Relaxed structures: Pm-3m KTaO3(110) on Pm-3m BaSnO3(110)

1 cell of KTaO3(110) on 1 of BaSnO3(110), with [001] along [001]; the film is strained by +3.5% and +3.5% in the plane and −2.1% along its normal. The learned potential PET-MAD placed the film on the substrate, for up to three pairs of terminations. DFT then relaxed up to 6 Å on each side of the interface, with the rest of the substrate held and the rest of the film rigid, and the same atoms of each slab alone.

The interface (7 Ba, 7 K, 42 O, 7 Sn and 7 Ta atoms), relaxed in r2SCAN+rVV10:
70
Lattice="4.1233 0 0 0 5.8312 0 0 0 53.76" pbc="T T F"
O 2.063 4.471 7.198
Ba 0.001 5.684 8.207
O 0.001 2.621 8.35
Sn 2.063 2.974 8.447
O 2.062 1.304 9.646
O 2.058 4.23 10.018
O 4.123 0.017 11.277
Ba 4.121 2.889 11.328
Sn 2.061 5.826 11.281
O 2.062 1.458 12.75
O 2.062 4.373 12.75
Ba 0 0 14.208
O 0 2.916 14.208
Sn 2.062 2.916 14.208
O 2.062 1.458 15.666
O 2.062 4.373 15.666
O 0 0 17.124
Sn 2.062 0 17.124
Ba 0 2.916 17.124
O 2.062 1.458 18.582
O 2.062 4.373 18.582
Ba 0 0 20.039
O 0 2.916 20.039
Sn 2.062 2.916 20.039
O 2.062 1.458 21.497
O 2.062 4.373 21.497
O 0.001 0 22.947
Sn 2.062 0 22.95
Ba 0.001 2.915 22.958
O 2.064 1.459 24.41
O 2.064 4.372 24.41
Ba 4.11 0 25.814
O 0.006 2.915 25.846
Sn 2.065 2.915 25.887
O 2.08 1.376 27.292
O 2.08 4.455 27.291
O 0.049 0 28.696
Ta 1.96 0 28.711
K 4.079 2.915 28.654
O 2.086 1.465 30.072
O 2.086 4.364 30.072
O 0.055 2.915 31.445
Ta 1.937 2.916 31.448
K 4.08 0.002 31.459
O 2.071 1.456 32.826
O 2.071 4.373 32.827
Ta 2.058 0 34.204
O 4.12 0 34.204
K 4.12 2.915 34.204
O 2.058 1.458 35.582
O 2.058 4.373 35.582
K 4.12 0 36.96
Ta 2.058 2.915 36.96
O 4.12 2.915 36.96
O 2.058 1.458 38.338
O 2.058 4.373 38.338
Ta 2.058 0 39.716
O 4.12 0 39.716
K 4.12 2.915 39.716
O 2.058 1.458 41.093
O 2.058 4.373 41.093
K 0.042 0.009 42.407
O 4.069 2.921 42.459
Ta 2.196 2.955 42.482
O 2.053 1.35 43.742
O 2.003 4.067 44.039
Ta 2.155 0.05 45.065
O 4.073 5.622 45.091
K 0.041 2.726 45.706
O 2.014 1.021 46.553

The strained slab of Pm-3m KTaO3(110) alone (7 K, 21 O and 7 Ta atoms), relaxed in r2SCAN+rVV10:
35
Lattice="4.1233 0 0 0 5.8312 0 0 0 33.6" pbc="T T F"
O 2.116 0.899 7.207
K 4.085 2.647 8.04
O 0.052 5.58 8.725
Ta 1.976 5.817 8.726
O 2.121 3.972 9.661
O 2.082 1.296 10.043
O 0.061 2.883 11.299
Ta 1.938 2.921 11.264
K 4.09 5.825 11.369
O 2.075 4.385 12.591
O 2.079 1.431 12.687
K 0.002 2.915 14.037
O 0.002 5.831 14.037
Ta 2.064 5.831 14.037
O 2.064 1.457 15.415
O 2.064 4.373 15.415
O 0.002 2.915 16.793
Ta 2.064 2.915 16.793
K 0.002 5.831 16.793
O 2.064 1.457 18.17
O 2.064 4.373 18.17
K 0.002 2.915 19.548
O 0.002 5.831 19.548
Ta 2.064 5.831 19.548
O 2.064 1.457 20.926
O 2.064 4.373 20.926
K 0.048 0.009 22.239
O 4.075 2.921 22.291
Ta 2.201 2.954 22.314
O 2.058 1.349 23.574
O 2.008 4.067 23.872
Ta 2.16 0.05 24.897
O 4.079 5.621 24.923
K 0.047 2.726 25.539
O 2.02 1.021 26.386
